Relaxed crystal structures

Ba2OCl2 (Ibam), relaxed in r2SCAN+rVV10:
{"group": "Ibam", "cell": {"a": 7.132, "b": 12.408, "c": 6.42}, "sites": [["Ba", "8j", 0.1973, 0.1014, 0], ["O", "4a", 0, 0, 0.25], ["Cl", "8j", 0.1468, 0.3552, 0]]}

BaThO3 (Imma), relaxed in r2SCAN+rVV10:
{"group": "Imma", "cell": {"a": 6.347, "b": 8.933, "c": 6.398}, "sites": [["Ba", "4e", 0, 0.25, 0.9849], ["Th", "4b", 0, 0, 0.5], ["O", "4e", 0, 0.25, 0.3981], ["O", "8g", 0.25, 0.0585, 0.75]]}

Ba2OICl (C2/m), relaxed in r2SCAN+rVV10:
{"group": "I2/m", "cell": {"a": 7.375, "b": 6.604, "c": 13.118, "beta": 92.26}, "sites": [["Ba", "4i", 0.216, 0, 0.0799], ["Ba", "4i", 0.8509, 0.5, 0.1129], ["O", "4g", 0, 0.252, 0], ["I", "4i", 0.1322, 0, 0.3431], ["Cl", "4i", 0.8446, 0.5, 0.3571]]}

BaSrOI2 (Ima2), relaxed in r2SCAN+rVV10:
{"group": "Ima2", "cell": {"a": 6.627, "b": 13.496, "c": 7.477}, "sites": [["Ba", "4b", 0.25, 0.0969, 0.182], ["Sr", "4b", 0.25, 0.9127, 0.8367], ["O", "4a", 0, 0, 0.0036], ["I", "4b", 0.25, 0.3574, 0.1657], ["I", "4b", 0.25, 0.658, 0.8593]]}

BaSrOI2 (Ima2), relaxed in r2SCAN:
{"group": "Ima2", "cell": {"a": 6.661, "b": 13.56, "c": 7.623}, "sites": [["Ba", "4b", 0.25, 0.0962, 0.181], ["Sr", "4b", 0.25, 0.914, 0.8388], ["O", "4a", 0, 0, 0.0041], ["I", "4b", 0.25, 0.3583, 0.1641], ["I", "4b", 0.25, 0.6585, 0.859]]}

BaSrOI2 (Ima2), relaxed in r2SCAN+rVV10:
{"group": "Ima2", "cell": {"a": 6.653, "b": 7.389, "c": 13.57}, "sites": [["Ba", "4b", 0.25, 0.176, 0.099], ["Sr", "4b", 0.25, 0.8311, 0.914], ["O", "4a", 0, 0, -0.0014], ["I", "4b", 0.25, 0.1457, 0.3593], ["I", "4b", 0.25, 0.8358, 0.6609]]}

Ba2OICl (Ima2), relaxed in r2SCAN+rVV10:
{"group": "Ima2", "cell": {"a": 6.621, "b": 13.124, "c": 7.425}, "sites": [["Ba", "4b", 0.25, 0.0882, 0.186], ["Ba", "4b", 0.25, 0.8932, 0.8222], ["O", "4a", 0, 0, -0.0057], ["I", "4b", 0.25, 0.3514, 0.1461], ["Cl", "4b", 0.25, 0.645, 0.8339]]}

Ba2OIBr (Ima2), relaxed in r2SCAN+rVV10:
{"group": "Ima2", "cell": {"a": 6.693, "b": 13.537, "c": 7.351}, "sites": [["Ba", "4b", 0.25, 0.0913, 0.183], ["Ba", "4b", 0.25, 0.8982, 0.8248], ["O", "4a", 0, 0, -0.0016], ["I", "4b", 0.25, 0.35, 0.1558], ["Br", "4b", 0.25, 0.6467, 0.8393]]}
